Relaxed crystal structures

PbMnI4 (P2/m), relaxed in r2SCAN+rVV10:
{"group": "P2/m", "cell": {"a": 6.877, "b": 4.284, "c": 7.731, "beta": 91.47}, "sites": [["Pb", "1a", 0, 0, 0], ["Mn", "1f", 0, 0.5, 0.5], ["I", "2m", 0.2413, 0, 0.3589], ["I", "2n", 0.2637, 0.5, 0.8051]]}

CsMnF4 (P4/mbm), relaxed in r2SCAN+rVV10:
{"group": "P4/mbm", "cell": {"a": 5.623, "c": 6.274}, "sites": [["Cs", "2b", 0, 0, 0.5], ["Mn", "2d", 0, 0.5, 0], ["F", "4g", 0.2353, 0.7353, 0], ["F", "4f", 0, 0.5, 0.2915]]}

LiMnF4 (P21/c), relaxed in r2SCAN+rVV10:
{"group": "P2_1/c", "cell": {"a": 5.363, "b": 4.579, "c": 5.681, "beta": 113.45}, "sites": [["Mn", "2a", 0, 0, 0], ["Li", "2d", 0.5, 0, 0.5], ["F", "4e", 0.8459, 0.2834, 0.1363], ["F", "4e", 0.3264, 0.1882, 0.1429]]}

CuMnF4 (C2/m), relaxed in r2SCAN+rVV10:
{"group": "C2/m", "cell": {"a": 6.721, "b": 6.535, "c": 3.288, "beta": 94.24}, "sites": [["Cu", "2a", 0, 0, 0], ["Mn", "2d", 0, 0.5, 0.5], ["F", "4g", 0, 0.2969, 0], ["F", "4i", 0.1993, 0, 0.4466]]}

CuMnF4 (I4/mcm), relaxed in r2SCAN+rVV10:
{"group": "I4/mcm", "cell": {"a": 5.128, "c": 10.059}, "sites": [["Mn", "4a", 0, 0, 0.25], ["Cu", "4d", 0, 0.5, 0], ["F", "16l", 0.1872, 0.6872, 0.1319]]}

MnCrF4 (I4/mcm), relaxed in r2SCAN+rVV10:
{"group": "I4/mcm", "cell": {"a": 5.189, "c": 10.332}, "sites": [["Mn", "4a", 0, 0, 0.25], ["Cr", "4d", 0, 0.5, 0], ["F", "16l", 0.1914, 0.6914, 0.1337]]}

NaMnF4 (P21/c), relaxed in r2SCAN+rVV10:
{"group": "P2_1/c", "cell": {"a": 5.679, "b": 4.877, "c": 5.751, "beta": 108.66}, "sites": [["Mn", "2a", 0, 0, 0], ["Na", "2d", 0.5, 0, 0.5], ["F", "4e", 0.8766, 0.2683, 0.1633], ["F", "4e", 0.3082, 0.1543, 0.1135]]}

MnVF4 (Cmmm), relaxed in r2SCAN+rVV10:
{"group": "Cmmm", "cell": {"a": 6.773, "b": 6.792, "c": 3.271}, "sites": [["V", "2a", 0, 0, 0], ["Mn", "2c", 0.5, 0, 0.5], ["F", "4i", 0, 0.3027, 0], ["F", "4h", 0.1913, 0, 0.5]]}

CuMnF4 (Pmc21), relaxed in r2SCAN+rVV10:
{"group": "Pmc2_1", "cell": {"a": 3.008, "b": 6.815, "c": 6.174}, "sites": [["Cu", "2a", 0, 0.8522, 0.25], ["Mn", "2b", 0.5, 0.6111, 0.7856], ["F", "2a", 0, 0.1952, 0.2485], ["F", "2a", 0, 0.5516, 0.0715], ["F", "2b", 0.5, 0.2841, 0.892], ["F", "2b", 0.5, 0.9216, 1.072]]}
